Relaxed point defects in RbAg2AsS4 (I222)

Each is one defect in a periodic cell, named by the atoms that it adds and removes. Nearby atoms may have rearranged, and its site needn't be the most stable one. Unless it was free, the lattice is the bulk crystal's, which may come from another functional.

One S vacancy (Ag12As6Rb6S23, charge -2), loosely relaxed in r2SCAN+rVV10:
47
Lattice="0 -7.0155 8.25 0 7.0155 8.25 -9.9717 -3.5078 4.125" pbc="T T T"
S -1.403 -1.207 2.927
S -1.392 1.194 5.35
S -5.449 -1.368 5.483
Ag -3.244 -0.318 5.84
Ag -6.493 -3.418 6.334
Ag -0.117 3.204 6.55
S -4.413 -4.934 7.026
S -2.015 -2.292 7.117
S -4.531 2.185 7.114
As -9.911 -3.371 8.099
Rb -6.647 -6.977 8.263
Rb -0.045 -7.016 8.264
As -3.302 -3.609 8.31
Rb -6.615 -0.033 8.269
As -3.252 3.52 8.268
S -8.87 -4.896 9.409
S -4.647 -2.403 9.515
S -1.913 2.301 9.504
S -4.538 4.798 9.484
S -2.045 -4.836 9.625
Ag -6.831 -3.521 9.633
Ag -0.177 -3.316 9.782
Ag -6.48 3.255 9.905
Ag -9.922 -7.022 10.422
S -7.935 -1.464 10.729
Ag -3.246 0.252 10.821
Ag -3.491 -7.005 10.991
S -1.297 -1.232 11.141
S -7.898 -8.385 11.176
S -5.437 1.251 11.167
S -5.534 -5.726 11.258
Rb -9.885 -3.507 12.28
As -6.729 -7.097 12.445
Rb -3.369 -3.511 12.427
As -6.904 -0.018 12.411
Rb -3.335 3.489 12.378
S -1.15 1.325 13.54
S -5.323 -1.234 13.594
S -7.965 -5.859 13.741
Ag -3.24 0.032 13.92
S -7.915 1.728 14.009
Ag -9.954 0.334 14.108
Ag -6.357 -3.18 14.911
S -8.655 -2.235 15.101
S -2.015 -2.242 15.236
As -9.871 -3.478 16.408
S -8.697 -4.771 17.684

One Rb vacancy (Ag12As6Rb5S24, charge -1), relaxed in r2SCAN+rVV10:
47
Lattice="0 -7.0155 8.25 0 7.0155 8.25 -9.9717 -3.5078 4.125" pbc="T T T"
S -1.343 -1.218 2.961
As -0.01 -0.012 4.181
S -5.339 -1.332 5.345
S -1.224 1.265 5.461
Ag -3.256 -0.086 5.61
Ag -6.663 -3.531 6.374
Ag -0.163 -3.877 6.734
S -4.604 -4.846 6.974
S -4.56 2.293 7.028
S -8.656 -2.254 7.133
S -2.072 -2.295 7.062
Rb -6.509 -0.066 8.224
As -3.292 3.588 8.246
As -3.335 -3.61 8.251
S -2.056 -4.998 9.347
S -1.945 2.36 9.425
S -8.762 -4.841 9.534
S -4.561 -2.366 9.565
S -4.528 4.844 9.56
Ag -0.154 4.118 9.663
Ag -6.731 -3.473 9.795
Ag -6.667 3.696 9.953
Ag -3.405 -6.923 10.53
Ag -9.792 0.607 10.846
Ag -3.261 -0.009 10.934
S -5.345 1.251 11.026
S -1.233 -1.339 11.121
S -8 -1.183 11.09
S -5.504 -5.721 11.155
S -7.954 -8.464 11.311
As -6.659 0.031 12.294
As -6.669 -7.069 12.396
Rb -9.944 -3.551 12.393
Rb -3.272 -3.561 12.393
Rb -3.247 3.434 12.375
S -7.874 1.461 13.432
S -5.453 -1.282 13.55
S -7.935 -5.872 13.693
S -1.232 1.166 13.665
Ag -9.819 -7.534 13.858
Ag -3.39 -0.013 14.141
Ag -6.646 -3.449 15.007
S -8.783 -2.21 15.185
S -2.094 -2.05 15.296
As -9.963 -3.525 16.453
Rb -6.738 0.005 16.479
S -8.558 -4.775 17.562

One Ag vacancy (Ag11As6Rb6S24, charge -1), loosely relaxed in r2SCAN+rVV10:
47
Lattice="0 -7.0155 8.25 0 7.0155 8.25 -9.9717 -3.5078 4.125" pbc="T T T"
S -1.267 -1.329 2.941
Rb -9.925 -3.499 4.161
S -5.37 -1.265 5.355
S -1.194 1.219 5.437
Ag -3.317 0.031 5.717
Ag -0.021 -3.497 6.513
Ag -6.656 -3.447 6.674
S -4.627 -4.81 7.012
S -2.13 -2.267 6.999
S -8.767 -2.241 6.997
S -4.584 2.249 7.031
Rb -6.681 -0.032 8.238
As -3.311 3.507 8.248
As -3.31 -3.581 8.279
As -9.938 -3.549 8.258
Rb -0.035 -0.116 8.296
S -8.692 -4.855 9.484
S -2.014 -4.814 9.463
S -4.554 -2.263 9.511
S -2.034 2.219 9.466
S -4.525 4.783 9.542
Ag -6.681 3.636 9.833
Ag -6.616 -3.568 9.891
Ag -0.013 3.578 9.888
Ag -3.207 -6.864 10.555
Ag -9.958 0.081 10.793
Ag -3.32 0.084 10.814
S -5.379 -5.751 11.092
S -5.464 1.254 11.087
S -7.915 -8.261 11.203
S -7.954 -1.333 11.162
S -1.293 -1.253 11.193
As -6.641 -6.953 12.406
Rb -3.238 -3.563 12.356
As -6.665 -0.052 12.361
As -0.029 0.027 12.387
Rb -3.357 3.473 12.383
S -5.379 -1.347 13.557
S -7.869 -5.708 13.66
S -7.851 1.247 13.651
S -1.231 1.297 13.698
Ag -3.382 0.081 14.032
Ag -6.755 -3.592 14.635
S -2.1 -2.189 15.247
S -8.766 -2.181 15.275
Rb -6.62 -0.054 16.503
S -8.695 -4.755 17.732

One interstitial S atom (Ag12As6Rb6S25, charge -2), loosely relaxed in r2SCAN+rVV10:
49
Lattice="0 -7.0155 8.25 0 7.0155 8.25 -9.9717 -3.5078 4.125" pbc="T T T"
S -1.36 -1.344 2.863
Rb -3.378 -3.519 4.141
As -0.048 -0.093 4.062
S -5.44 -1.29 5.299
S -1.233 1.219 5.35
Ag -3.402 0.091 5.654
Ag -6.742 -3.262 6.724
S -8.923 -2.224 6.881
S -2.144 -2.12 6.908
S -4.728 -4.554 7.042
S -4.629 2.024 7.025
S -1.975 4.425 6.987
As -3.341 -3.362 8.238
Rb -6.486 -7.075 8.335
Rb -6.773 -0.079 8.29
As -3.324 3.268 8.275
S -8.651 -4.819 9.407
S -1.981 -4.56 9.458
S -2.04 2.025 9.54
S -4.534 -2.102 9.561
S -4.659 4.415 9.589
Ag -6.734 3.227 9.655
Ag -6.557 -3.557 9.948
Ag -0.027 -3.198 9.85
Ag -0.142 3.608 9.882
Ag -9.967 -6.84 10.603
Ag -3.304 -6.765 10.632
Ag -3.414 0.137 10.812
Ag -9.962 -0.424 10.969
S -7.966 -8.242 11.17
S -5.442 -5.636 11.188
S -7.807 -1.46 11.18
S -1.324 -1.203 11.16
S -5.552 1.301 11.189
Rb -9.944 -3.608 12.343
As -6.703 -6.97 12.388
Rb -3.305 -3.488 12.4
As -6.653 -0.084 12.468
S -1.087 1.491 13.493
S -7.835 -5.677 13.735
S -5.24 -1.194 13.7
S -7.917 1.191 13.714
Ag -3.195 0.353 14.043
Ag -6.387 -3.267 14.859
S -8.632 -2.272 15.112
As -9.935 -3.435 16.41
S -3.347 -0.223 16.445
Rb -0.176 -0.044 16.413
S -8.882 -4.849 17.694

One interstitial Rb atom (Ag12As6Rb7S24, charge +1), relaxed in r2SCAN+rVV10:
49
Lattice="0 -7.0155 8.25 0 7.0155 8.25 -9.9717 -3.5078 4.125" pbc="T T T"
S -1.277 -1.255 2.863
Ag -3.301 0.047 3.278
As -0.003 0.044 4.081
S -5.374 -1.287 5.216
S -1.269 1.29 5.339
Ag -3.363 0.029 6.134
Ag -6.68 -3.18 6.615
S -8.849 -2.115 6.923
S -2.088 -2.098 6.905
S -4.683 -4.544 6.991
S -4.626 2.084 7.028
S -2.044 4.533 7.024
As -3.33 -3.326 8.208
Rb -6.734 -0.015 8.259
As -3.342 3.314 8.276
S -8.683 -4.713 9.44
S -1.997 -4.54 9.439
S -4.57 -2.093 9.507
S -2.062 2.069 9.524
S -4.641 4.514 9.565
Ag -6.758 3.359 9.83
Ag -0.014 3.404 9.807
Ag -6.63 -3.419 9.86
Ag -3.436 0.047 10.385
Ag -9.928 -0.215 10.663
Ag -9.907 -6.786 10.781
S -5.377 -5.781 10.977
S -7.972 -8.279 11.099
S -7.829 -1.37 11.205
S -1.338 -1.297 11.175
S -5.468 1.313 11.248
As -6.655 -7.011 12.278
Rb -9.935 -3.521 12.375
Rb -3.415 -3.525 12.375
As -0.038 -0.069 12.402
Rb -9.847 3.468 12.373
Rb -3.242 3.472 12.374
As -6.679 -0.016 12.458
Ag -3.33 -0.003 13.263
S -7.787 -5.666 13.568
S -5.365 -1.264 13.707
S -7.949 1.223 13.713
S -1.268 1.208 13.686
Ag -9.937 -6.725 14.031
Ag -6.669 -3.537 14.876
S -8.764 -2.296 15.289
Rb -6.829 -0.036 16.498
Rb -3.376 -0.019 16.514
S -8.817 -4.917 17.765

One interstitial Ag atom (Ag13As6Rb6S24, charge +1), loosely relaxed in r2SCAN+rVV10:
49
Lattice="0 -7.0155 8.25 0 7.0155 8.25 -9.9717 -3.5078 4.125" pbc="T T T"
S -1.253 -1.338 2.991
Ag -3.18 0.183 2.958
As -0.002 0 4.177
S -1.288 1.327 5.344
S -5.4 -1.313 5.381
Ag -3.362 0.053 5.834
Ag -6.681 -3.617 6.683
S -8.754 -2.263 7.005
S -2.145 -2.25 6.952
S -4.563 -4.896 7.142
S -4.642 2.151 7.076
As -3.328 3.441 8.223
Rb -0.102 -7.028 8.27
As -3.325 -3.475 8.297
Rb -6.731 -0.044 8.253
Rb -0.138 -0.027 8.263
Ag -3.877 -7.001 8.359
S -2.054 -4.746 9.54
S -4.592 -2.183 9.49
S -2.094 2.218 9.521
S -8.725 -4.712 9.625
Ag -0.051 3.576 9.768
Ag -6.648 -3.429 9.923
Ag -9.882 0.082 10.698
Ag -3.332 -0.002 10.776
Ag -9.941 -6.904 10.886
S -5.441 -5.879 10.99
S -5.447 1.258 11.08
S -7.979 -8.379 11.227
S -7.912 -1.351 11.227
S -1.327 -1.39 11.249
As -6.658 -7.071 12.372
Rb -3.536 -3.531 12.39
As -6.671 0.016 12.379
As -0.014 -0.046 12.369
Rb -3.395 3.454 12.378
S -7.845 -5.704 13.585
S -7.943 1.336 13.57
S -1.221 1.28 13.599
S -5.433 -1.207 13.716
Ag -3.217 -0.132 13.765
Ag -9.948 -6.892 14.061
Ag -6.625 -3.445 14.908
S -8.813 -2.333 15.135
S -2.101 -2.29 15.2
Rb -7.121 -0.03 16.492
S -8.692 -4.789 17.747
S -4.545 -2.183 17.68
Ag -6.704 -3.323 18.108

One interstitial As atom (Ag12As7Rb6S24, charge +3), loosely relaxed in r2SCAN+rVV10:
49
Lattice="0 -7.0155 8.25 0 7.0155 8.25 -9.9717 -3.5078 4.125" pbc="T T T"
S -1.087 -1.467 3.033
Ag -2.829 0.225 3.353
S -1.389 1.208 5.239
S -5.434 -1.43 5.381
Ag -3.424 -0.078 6.206
Ag -6.584 -3.621 6.637
Ag -0.054 3.705 6.62
S -8.693 -2.318 7.006
S -2.152 -2.282 6.975
S -4.608 2.163 7.035
S -4.544 -4.957 7.197
Rb -6.762 0 8.173
Rb -0.183 0.056 8.216
As -3.328 3.472 8.185
Rb -0.165 -6.94 8.251
As -9.839 -3.567 8.323
As -3.336 -3.516 8.328
As -3.876 -7.258 9.35
S -4.598 -2.144 9.459
S -1.978 -4.632 9.618
S -2.121 2.334 9.556
S -8.646 -4.721 9.72
Ag -6.712 -3.224 9.904
Ag -6.953 3.314 10.38
Ag -3.334 0.069 10.624
Ag -9.952 -6.941 10.739
S -5.129 -6.081 10.869
S -7.934 -8.447 11.026
S -5.456 1.303 11.015
S -1.343 -1.332 11.078
S -8.038 -1.246 11.158
As -6.661 -7.277 12.321
As -0.056 -0.045 12.272
As -6.72 0.071 12.301
Rb -3.505 -3.399 12.38
Rb -3.387 3.441 12.412
S -7.694 -5.665 13.313
S -7.955 1.447 13.447
S -1.23 1.284 13.532
S -5.478 -1.151 13.604
Ag -9.898 -0.036 13.813
Ag -3.369 0.113 13.771
Ag -9.902 -6.651 13.86
Ag -6.602 -3.444 14.87
S -8.769 -2.344 15.081
S -2.224 -2.142 15.24
Rb -7.091 0.041 16.327
S -8.843 -4.914 17.606
S -4.846 -2.306 17.697

One interstitial As atom (Ag12As7Rb6S24, charge +1), loosely relaxed in r2SCAN+rVV10:
49
Lattice="0 -7.0155 8.25 0 7.0155 8.25 -9.9717 -3.5078 4.125" pbc="T T T"
S -1.048 -1.486 3.139
Rb -3.406 -3.591 4.236
S -1.367 1.338 5.327
S -5.474 -1.378 5.447
Ag -3.399 -0.027 5.753
Ag -0.146 3.386 6.42
Ag -6.613 -3.499 6.73
S -2.115 -2.295 6.919
S -8.76 -2.237 7.005
S -4.519 2.14 7.137
S -4.605 -4.884 7.237
Rb -6.708 -0.007 8.226
As -3.283 -3.504 8.303
Rb -0.272 0.023 8.26
As -3.303 3.462 8.347
As -9.927 -3.457 8.37
As -4.782 -7.215 9.057
S -4.498 -2.151 9.501
Ag -0.045 3.815 9.461
S -1.846 -4.578 9.582
S -1.984 2.328 9.645
S -4.769 4.541 9.715
S -8.664 -4.517 9.804
Ag -6.651 -3.148 9.847
Ag -6.876 3.315 9.837
Ag -2.458 -6.977 10.156
Ag -3.308 0.058 10.733
S -7.87 -8.316 11.009
Ag -9.914 -6.917 10.958
S -4.903 -6.241 11.097
S -5.409 1.24 11.057
S -1.417 -1.436 11.21
S -7.953 -1.305 11.269
Rb -9.919 -10.39 12.257
As -6.612 -7.137 12.33
As -0.088 -0.155 12.342
Rb -3.579 -3.506 12.444
As -6.657 0.041 12.376
S -7.682 -5.572 13.425
S -7.89 1.506 13.405
S -1.199 1.275 13.552
S -5.469 -1.128 13.802
Ag -9.8 -6.643 13.997
Ag -3.284 0.034 14.056
Ag -6.534 -3.495 15.009
S -8.799 -2.587 15.075
S -2.162 -2.162 15.397
Rb -7.843 0.094 16.245
S -8.901 -4.996 17.746

S in place of one Ag atom (Ag11As6Rb6S25, charge +1), loosely relaxed in r2SCAN+rVV10:
48
Lattice="0 -7.0155 8.25 0 7.0155 8.25 -9.9717 -3.5078 4.125" pbc="T T T"
Ag -3.304 -0.243 2.645
S -1.188 -1.408 2.95
Rb -9.886 -3.443 4.258
S -5.384 -1.262 5.279
S -1.222 1.194 5.462
Ag -3.361 0.023 5.717
Ag -6.771 -3.86 6.638
S -2.184 -2.178 6.832
S -4.561 -4.833 6.939
S -4.595 2.254 7.008
S -8.601 -2.419 7.256
As -3.499 -3.369 8.12
Rb -6.788 0.061 8.153
As -3.314 3.509 8.228
As -9.95 -3.649 8.388
Rb -0.096 -0.102 8.384
S -0.335 -3.649 9.246
S -2.052 -4.655 9.37
S -4.629 -2.116 9.458
S -2.083 2.213 9.464
S -4.547 4.815 9.498
S -8.727 -4.961 9.661
Ag -6.639 3.624 9.788
Ag -6.691 -3.477 9.874
Ag -3.294 0.147 10.845
Ag -9.931 -6.922 10.948
Ag -9.924 0.086 10.895
S -5.234 -5.75 10.959
S -5.486 1.246 11.014
S -7.84 -8.215 11.1
S -7.957 -1.381 11.163
S -1.306 -1.157 11.357
As -6.535 -6.884 12.312
As -6.649 -0.065 12.308
Rb -3.388 3.411 12.326
Rb -3.241 -3.532 12.371
S -7.673 -5.523 13.497
S -5.343 -1.297 13.545
S -7.922 1.207 13.552
S -1.2 1.412 13.792
Ag -3.258 -0.02 14
Ag -9.96 -0.091 14.056
Ag -6.641 -3.39 14.736
S -8.739 -2.169 15.305
S -2.056 -2.186 15.276
Rb -6.609 -0.014 16.44
As -9.967 -3.389 16.629
S -8.692 -4.69 17.836

S in place of one As atom (Ag12As5Rb6S25, charge +1), loosely relaxed in r2SCAN+rVV10:
48
Lattice="0 -7.0155 8.25 0 7.0155 8.25 -9.9717 -3.5078 4.125" pbc="T T T"
S -1.229 -1.192 2.98
Rb -3.302 -3.512 4.129
S -0.047 -0.016 4.119
S -5.387 -1.311 5.335
S -1.155 1.182 5.339
Ag -3.372 0.132 5.821
Ag -6.681 -3.353 6.508
Ag -0.16 -3.663 6.672
S -4.651 -4.78 7.009
S -2.138 -2.205 7.035
S -8.89 -2.297 7.078
S -4.535 2.164 7.081
As -3.387 -3.52 8.247
As -3.241 3.498 8.247
Rb -6.652 -0.061 8.276
S -2.077 -4.832 9.421
S -8.825 -4.746 9.355
S -1.984 2.236 9.5
S -4.461 4.818 9.497
S -4.605 -2.281 9.553
Ag -0.127 -3.369 9.816
Ag -6.57 3.583 9.832
Ag -6.697 -3.581 9.859
Ag -3.336 -6.91 10.66
Ag -3.293 0.059 10.796
Ag -9.837 0.176 10.782
S -7.947 -8.293 11.138
S -5.412 1.283 11.103
S -5.477 -5.71 11.16
S -7.912 -1.308 11.198
S -1.266 -1.299 11.182
As -6.695 -7.037 12.393
Rb -9.954 -3.565 12.376
Rb -3.31 -3.555 12.368
As -6.622 -0.002 12.381
Rb -9.967 3.451 12.374
S -5.358 -1.3 13.598
S -7.843 1.297 13.648
S -1.227 1.268 13.636
S -7.908 -5.799 13.713
Ag -9.82 -0.128 13.93
Ag -3.351 0.081 13.982
Ag -6.566 -3.483 14.867
S -8.701 -2.258 15.226
S -2.062 -2.266 15.167
As -9.94 -3.518 16.501
Rb -6.642 -0.027 16.512
S -8.629 -4.763 17.723

As in place of one S atom (Ag12As7Rb6S23, charge -1), loosely relaxed in r2SCAN+rVV10:
48
Lattice="0 -7.0155 8.25 0 7.0155 8.25 -9.9717 -3.5078 4.125" pbc="T T T"
S -1.35 -1.315 2.929
As -0.001 -0.052 4.147
Rb -9.926 -3.525 4.176
S -5.413 -1.296 5.344
S -1.296 1.196 5.45
Ag -3.369 -0.036 5.706
Ag -6.672 -3.744 6.461
Ag -0.084 3.41 6.539
Ag -0.018 -3.457 6.591
S -4.57 2.317 6.943
S -2.13 -2.226 7.028
S -4.506 -4.882 7.06
As -8.466 -2.15 7.198
As -3.332 3.533 8.245
Rb -6.665 -7.018 8.27
As -3.302 -3.54 8.298
Rb -6.457 0.161 8.278
Ag -6.933 -3.155 9.389
S -2.088 2.204 9.442
S -8.795 -4.918 9.533
S -1.946 -4.754 9.529
S -4.592 -2.302 9.544
S -4.548 4.795 9.54
Ag -0.114 3.645 9.919
Ag -3.266 -6.831 10.715
Ag -3.345 -0.086 10.811
S -5.423 -5.71 11.075
S -7.925 -1.299 11.091
S -7.928 -8.3 11.181
S -1.23 -1.299 11.159
S -5.39 1.257 11.185
As -6.619 -6.988 12.346
Rb -9.966 -3.549 12.388
Rb -3.273 -3.54 12.37
As -6.67 -0.059 12.36
As -0.002 0.011 12.384
Rb -3.32 3.469 12.409
S -7.828 -5.673 13.601
S -5.388 -1.333 13.586
S -7.896 1.221 13.641
S -1.223 1.268 13.675
Ag -3.322 -0.013 14.082
Ag -9.701 -7.277 14.156
Ag -6.689 -3.423 14.778
S -8.785 -2.178 15.249
S -2.06 -2.178 15.283
S -8.683 -4.775 17.719
Ag -6.707 -3.345 18.083

As in place of one Rb atom (Ag12As7Rb5S24, charge +2), relaxed in r2SCAN+rVV10:
48
Lattice="0 -7.0155 8.25 0 7.0155 8.25 -9.9717 -3.5078 4.125" pbc="T T T"
S -1.449 -1.183 2.578
As -0.117 0.004 3.803
S -1.163 1.216 5.247
S -5.453 -1.39 5.262
Ag -3.403 0.122 5.778
Ag -6.605 -3.608 6.156
S -8.863 -2.27 6.504
S -2.205 -2.064 6.814
S -4.505 -4.91 6.954
S -4.608 2.094 7.11
As -3.25 -3.528 8.036
As -0.025 -6.095 8.273
Rb -6.615 -0.243 8.284
As -3.285 3.388 8.274
S -8.614 -4.753 8.981
S -1.628 -4.69 9.278
S -1.929 2.171 9.485
S -4.558 4.695 9.496
S -4.357 -2.488 9.571
S -8.57 2.156 9.715
Ag -0.101 3.874 9.668
Ag -6.632 -3.469 9.784
Ag -6.42 3.213 9.882
Ag -9.95 -6.433 10.288
Ag -0.13 -2.96 10.327
Ag -3.085 0.147 10.756
Ag -3.69 -7.185 10.906
Ag -9.814 0.157 10.892
S -5.758 -5.864 11.083
S -7.873 -1.416 11.146
S -5.303 1.109 11.082
S -8.44 -8.183 11.316
S -1.399 -1.339 11.71
As -6.582 -0.127 12.348
Rb -3.198 3.376 12.32
Rb -3.442 -3.733 12.432
Rb -9.929 -3.54 12.368
As -6.854 -7.031 12.562
S -7.827 1.268 13.505
S -5.36 -1.401 13.636
S -7.838 -5.644 13.89
S -1.102 1.197 14.127
Ag -3.274 -0.153 14.275
Ag -6.626 -3.388 14.913
S -2.073 -2.329 15.277
S -8.869 -2.324 15.387
Rb -6.661 -0.143 16.419
As -9.872 -3.578 16.818

As in place of one Ag atom (Ag11As7Rb6S24, charge +2), relaxed in r2SCAN+rVV10:
48
Lattice="0 -7.0155 8.25 0 7.0155 8.25 -9.9717 -3.5078 4.125" pbc="T T T"
S -1.287 -1.352 2.865
Rb -3.418 -3.395 4.103
As -0.099 -0.027 4.098
S -1.401 1.214 5.326
Ag -3.582 0.169 5.448
S -5.562 -1.29 5.46
Ag -6.663 -3.623 6.588
S -4.377 -4.705 6.954
S -8.737 -2.265 7.065
S -4.59 2.19 7.058
S -1.381 -2.753 7.863
Rb -0.056 0.192 8.114
Rb -6.606 -6.898 8.214
As -3.31 3.533 8.211
Rb -0.167 -6.885 8.253
Rb -6.709 0.025 8.25
As -3.342 -3.736 8.573
S -8.785 -4.801 9.499
S -4.55 -2.218 9.519
S -2.019 2.335 9.5
Ag -6.712 -3.428 9.807
As -0.298 -3.25 9.887
Ag -9.805 -7.12 10.043
S -2.414 -5.095 9.966
Ag -6.637 3.396 10.006
Ag -3.599 -7.289 10.571
Ag -3.221 0.258 10.573
Ag -9.918 0.129 10.876
S -7.875 -8.45 11.056
S -1.28 -1.268 11.051
S -7.888 -1.221 11.134
S -5.384 1.334 11.052
S -5.513 -5.732 11.327
As -6.625 0.088 12.339
As -6.797 -7.119 12.358
Rb -3.455 -3.416 12.488
S -1.221 1.347 13.355
S -8.165 -5.732 13.519
S -7.867 1.433 13.534
S -5.366 -1.14 13.622
Ag -3.271 0.104 13.867
Ag -9.938 0.198 14.048
Ag -6.459 -3.289 14.981
S -8.653 -2.221 15.061
S -2.086 -2.196 15.202
As -9.826 -3.47 16.375
S -4.665 -2.226 17.633
S -8.767 -4.774 17.711
